Relaxed structures from a DFT study of Te on Si's site at the quadruple Shockley stacking fault (4,4) on (0001) in SiC (P63mc); 4H polytype

They can include metastable forms, forms that only their symmetry keeps from distorting, and reference structures, such as a clean host or a free molecule. Many lattices were held, and may come from another functional. Learned potentials proposed many of the starting structures, and made any amorphous part.

A periodic cell with the fault and a point defect at one site (144 C, 143 Si and 1 Te atoms), relaxed in r2SCAN:
288
Lattice="9.2277 -5.3276 0 0 10.6552 0 0 0 30.1986" pbc="T T T"
Si 7.688 -2.675 0.014
Si 6.175 -0.011 0.004
Si 1.54 2.653 0.014
Si 4.613 2.661 0.004
Si 7.686 2.658 -0.002
Si 3.053 5.317 0.004
Si 1.542 7.985 -0.001
Si 4.615 7.989 0.004
Te 0 10.289 0.109
C 4.617 -2.654 1.902
C 7.691 -2.65 1.914
C 3.08 0.01 1.895
C 6.156 0.012 1.903
C 1.538 2.677 1.913
C 4.611 2.673 1.902
C 7.681 2.689 1.903
C 0.001 5.344 1.897
C 3.073 5.339 1.903
C 6.149 5.337 1.895
C 1.547 8.016 1.903
C 0.001 0.068 2.165
Si 6.152 -3.541 2.532
Si 4.621 -0.88 2.529
Si 7.692 -0.868 2.531
Si 3.077 1.787 2.532
Si 6.148 1.788 2.531
Si 4.608 4.448 2.529
Si 1.537 4.459 2.531
Si 0 7.126 2.52
Si 3.081 7.115 2.531
Si 1.574 -0.882 2.601
Si 0.001 1.851 2.602
Si 7.655 4.446 2.601
C 6.154 -3.54 4.421
C 4.617 -0.876 4.419
C 7.692 -0.87 4.421
C 3.076 1.788 4.421
C 6.149 1.79 4.422
C 1.537 4.458 4.421
C 4.613 4.451 4.419
C 0.001 7.122 4.414
C 3.081 7.117 4.422
C 1.554 -0.877 4.463
C 0.001 1.819 4.473
C 7.676 4.451 4.463
Si 7.689 -4.417 5.072
Si 3.09 -1.769 5.071
Si 6.156 -1.761 5.052
Si 1.541 0.91 5.072
Si 4.614 0.899 5.054
Si 7.689 0.905 5.051
Si 0.001 3.585 5.079
Si 3.074 3.566 5.052
Si 6.14 3.559 5.071
Si 1.54 6.233 5.051
Si 4.615 6.227 5.054
Si 0.001 8.889 5.067
C 6.155 -1.764 6.946
C 4.614 0.898 6.946
C 7.69 0.903 6.945
C 3.075 3.564 6.946
C 1.54 6.23 6.945
C 4.616 6.226 6.946
C 7.69 -4.426 6.958
C 3.083 -1.767 6.956
C 1.54 0.902 6.958
C 0.001 3.575 6.963
C 6.147 3.561 6.956
C 0.001 8.891 6.954
Si 6.152 -3.539 7.574
Si 1.541 -0.877 7.576
Si 4.618 -0.877 7.575
Si 7.689 -0.872 7.576
Si 0.001 1.792 7.578
Si 3.078 1.788 7.574
Si 6.151 1.785 7.574
Si 1.541 4.456 7.576
Si 4.612 4.451 7.575
Si 7.689 4.451 7.575
Si 0.001 7.114 7.573
Si 3.079 7.113 7.574
C 6.152 -3.542 9.458
C 1.54 -0.88 9.459
C 4.616 -0.879 9.458
C 7.689 -0.878 9.459
C 0.001 1.786 9.46
C 3.078 1.785 9.458
C 6.153 1.783 9.458
C 1.541 4.45 9.459
C 4.614 4.449 9.458
C 7.691 4.448 9.458
C 0.001 7.111 9.457
C 3.077 7.111 9.458
Si 4.615 -2.656 10.084
Si 7.69 -2.655 10.084
Si 0.001 0.008 10.083
Si 3.078 0.008 10.083
Si 6.153 0.008 10.086
Si 1.54 2.673 10.084
Si 4.615 2.672 10.084
Si 7.691 2.671 10.083
Si 0.001 5.335 10.084
Si 3.077 5.336 10.086
Si 6.152 5.336 10.083
Si 1.539 7.999 10.083
C 4.615 -2.659 11.968
C 7.69 -2.659 11.968
C 0.001 0.004 11.968
C 3.077 0.004 11.968
C 6.152 0.005 11.969
C 1.539 2.668 11.968
C 4.615 2.668 11.968
C 7.691 2.668 11.967
C 0.001 5.332 11.968
C 3.077 5.332 11.969
C 6.153 5.332 11.968
C 1.539 7.996 11.967
Si 7.691 -4.436 12.592
Si 3.077 -1.772 12.592
Si 6.152 -1.772 12.593
Si 1.539 0.892 12.592
Si 4.614 0.892 12.593
Si 7.691 0.892 12.593
Si 0.001 3.556 12.593
Si 3.077 3.556 12.593
Si 6.153 3.556 12.592
Si 1.539 6.219 12.593
Si 4.615 6.22 12.593
Si 0.001 8.883 12.592
C 7.69 -4.439 14.476
C 3.076 -1.775 14.476
C 6.152 -1.775 14.477
C 1.538 0.889 14.476
C 4.614 0.889 14.476
C 7.69 0.889 14.476
C 0.001 3.553 14.476
C 3.077 3.553 14.477
C 6.153 3.553 14.476
C 1.539 6.217 14.476
C 4.615 6.217 14.476
C 0.001 8.881 14.476
Si 6.153 -3.551 15.106
Si 1.538 -0.887 15.106
Si 4.614 -0.887 15.106
Si 7.69 -0.887 15.106
Si 0.001 1.776 15.106
Si 3.076 1.776 15.106
Si 6.152 1.777 15.106
Si 1.538 4.44 15.106
Si 4.614 4.44 15.106
Si 7.69 4.44 15.106
Si 0.001 7.104 15.106
Si 3.076 7.104 15.106
C 4.614 -0.89 16.995
C 7.69 -0.89 16.995
C 0 1.774 16.996
C 3.076 1.774 16.995
C 6.152 1.774 16.995
C 1.538 4.438 16.995
C 4.614 4.438 16.995
C 7.69 4.438 16.995
C 0 7.102 16.995
C 3.076 7.102 16.995
C 6.152 7.101 16.995
C 1.538 9.766 16.995
Si 6.152 -1.778 17.618
Si 1.538 0.886 17.619
Si 4.614 0.886 17.619
Si 7.69 0.886 17.619
Si 0 3.55 17.619
Si 3.076 3.549 17.618
Si 6.152 3.55 17.619
Si 1.538 6.214 17.619
Si 4.614 6.213 17.619
Si 7.69 6.213 17.619
Si 0 8.877 17.619
Si 3.076 8.877 17.619
C 6.152 -1.781 19.501
C 1.538 0.883 19.503
C 4.614 0.883 19.502
C 7.69 0.883 19.502
C 0 3.547 19.504
C 3.076 3.546 19.501
C 6.152 3.547 19.503
C 1.537 6.211 19.502
C 4.614 6.21 19.502
C 7.69 6.211 19.504
C 0 8.875 19.503
C 3.076 8.875 19.503
Si 7.689 -2.669 20.129
Si 3.076 -0.005 20.129
Si 6.153 -0.006 20.126
Si 1.538 2.659 20.129
Si 4.614 2.658 20.127
Si 7.69 2.658 20.129
Si 0 5.323 20.13
Si 3.075 5.321 20.126
Si 6.152 5.322 20.129
Si 1.538 7.986 20.129
Si 4.614 7.986 20.127
Si 0 10.65 20.129
C 7.689 -2.671 22.013
C 3.077 -0.008 22.014
C 6.154 -0.01 22.008
C 1.538 2.656 22.013
C 4.614 2.655 22.011
C 7.69 2.655 22.014
C 0 5.32 22.015
C 3.074 5.317 22.009
C 6.151 5.32 22.014
C 1.538 7.983 22.014
C 4.613 7.983 22.011
C 0 10.647 22.014
Si 4.617 -0.896 22.635
Si 7.69 -0.897 22.641
Si 0 1.769 22.636
Si 3.077 1.768 22.638
Si 6.152 1.763 22.634
Si 1.537 4.431 22.641
Si 4.61 4.431 22.635
Si 7.689 4.431 22.638
Si 0 7.095 22.641
Si 3.076 7.09 22.634
Si 6.15 7.096 22.638
Si 1.539 9.759 22.638
C 4.62 -0.899 24.517
C 7.691 -0.899 24.527
C 0 1.767 24.519
C 3.077 1.767 24.523
C 6.15 1.755 24.514
C 1.536 4.428 24.527
C 4.607 4.429 24.517
C 7.685 4.427 24.524
C 0 7.092 24.528
C 3.077 7.083 24.514
C 6.15 7.094 24.523
C 1.542 9.755 24.524
Si 1.539 0.882 25.146
Si 6.136 3.528 25.134
Si 7.688 6.21 25.146
Si 3.091 8.856 25.135
Si 6.154 -1.787 25.158
Si 4.612 0.873 25.155
Si 7.688 0.876 25.158
Si 0 3.54 25.16
Si 3.073 3.541 25.158
Si 1.539 6.204 25.158
Si 4.615 6.201 25.155
Si 0 8.868 25.153
C 1.542 0.884 27.035
C 6.12 3.516 27.009
C 7.685 6.211 27.035
C 3.108 8.843 27.009
C 6.159 -1.788 27.051
C 4.61 0.87 27.05
C 7.688 0.876 27.051
C 0 3.535 27.055
C 3.069 3.54 27.051
C 1.54 6.203 27.051
C 4.618 6.197 27.05
C 0 8.878 27.052
Si 1.592 -0.9 27.593
Si 7.636 4.428 27.593
Si 4.622 -0.905 27.675
Si 7.694 -0.901 27.682
Si 0 1.753 27.672
Si 3.076 1.765 27.678
Si 6.146 1.757 27.677
Si 1.534 4.427 27.682
Si 4.605 4.423 27.675
Si 0 7.092 27.674
Si 3.082 7.085 27.677
Si 6.151 7.092 27.679
C 1.807 -0.941 29.416
C 7.421 4.387 29.416
C 6.147 -3.549 29.571
C 4.665 -0.901 29.568
C 7.703 -0.902 29.573
C 0 1.775 29.565
C 3.082 1.778 29.571
C 6.143 1.754 29.569
C 1.526 4.426 29.572
C 4.562 4.426 29.569
C 0 7.095 29.552
C 3.085 7.081 29.569
Si 3.166 0.014 30.185
Si 0 5.323 30.194
Si 6.062 5.342 30.185
